Relaxed surfaces of Ti5VC5 (C2/m)

Miller indices refer to the conventional cell with roughly a = 9.6 Å, b = 4.3 Å, c = 6.1 Å, beta = 108.6°. A slab's termination, or an adsorbate's site, needn't be the most stable one. Unless it was free, the lattice is the bulk crystal's, which may come from another functional.

A (010) slab (25 C, 25 Ti and 5 V atoms), relaxed in r2SCAN:
55
Lattice="6.0801 0 0 -3.0341 9.0732 0 0 0 23.2694" pbc="T T F"
C -1.517 4.537 7.228
Ti 0 0 7.294
C 1.54 1.504 7.282
C 4.547 1.477 7.342
C -1.501 7.596 7.342
C 1.506 7.569 7.282
Ti -0.064 2.93 7.436
Ti 3.122 2.946 7.399
Ti -0.076 6.128 7.399
Ti 3.111 6.143 7.436
V 3.04 0 7.571
C 3.04 0 9.478
Ti 1.573 1.611 9.521
Ti 4.516 1.552 9.526
C -0.01 3.026 9.464
C 3.06 3.044 9.472
Ti 1.523 4.537 9.495
C -0.014 6.029 9.472
C 3.056 6.047 9.464
Ti -1.47 7.521 9.526
Ti 1.473 7.463 9.521
V -1.517 4.537 9.572
Ti 0 0 11.635
V 3.04 0 11.635
C 1.535 1.518 11.635
C 4.552 1.498 11.635
Ti -0.048 2.934 11.635
Ti 3.103 2.977 11.635
C -1.517 4.537 11.635
Ti -0.057 6.096 11.635
Ti 3.094 6.139 11.635
C -1.506 7.575 11.635
C 1.511 7.555 11.635
Ti 1.573 1.611 13.749
Ti 4.516 1.552 13.744
V -1.517 4.537 13.697
Ti -1.47 7.521 13.744
Ti 1.473 7.463 13.749
C 3.04 0 13.791
C -0.01 3.026 13.805
C 3.06 3.044 13.797
Ti 1.523 4.537 13.774
C -0.014 6.029 13.797
C 3.056 6.047 13.805
V 3.04 0 15.698
Ti -0.064 2.93 15.833
Ti 3.111 6.143 15.833
C 4.547 1.477 15.927
Ti 3.122 2.946 15.87
Ti -0.076 6.128 15.87
C -1.501 7.596 15.927
Ti 0 0 15.976
C 1.54 1.504 15.988
C -1.517 4.537 16.042
C 1.506 7.569 15.988

A (20-1) slab (15 C, 15 Ti and 3 V atoms), relaxed in r2SCAN with the first 11 atoms held:
33
Lattice="4.2847 0 0 2.1423 6.4302 0 0 0 25.563" pbc="T T F"
Ti 2.142 2.096 11.64
C 2.142 0.018 11.683
Ti 4.285 0.092 11.696
C 4.285 2.169 11.653
Ti 4.285 4.309 11.668
Ti 4.285 2.198 13.702
V 2.142 0.033 13.813
C 4.285 0.033 13.813
C 2.142 2.164 13.822
C 4.285 4.333 13.803
Ti 2.142 4.299 13.923
C 4.285 2.122 7.274
C 2.142 4.329 7.303
Ti 4.285 4.183 7.44
Ti 4.285 0.034 7.497
Ti 2.142 2.226 7.47
C 4.285 0.036 9.505
C 2.142 2.161 9.507
Ti 2.142 4.305 9.467
C 4.285 4.279 9.516
V 4.285 2.18 9.575
Ti 4.285 6.421 9.63
Ti 2.142 2.147 15.942
Ti 4.285 4.396 15.948
Ti 2.142 6.428 15.93
C 2.142 0.041 15.959
C 2.142 4.3 15.985
V 2.142 4.278 17.927
Ti 2.142 0.026 18.026
C 4.285 4.295 18.105
C 4.285 0.004 18.161
C 2.142 2.22 18.162
Ti 4.285 2.186 18.181
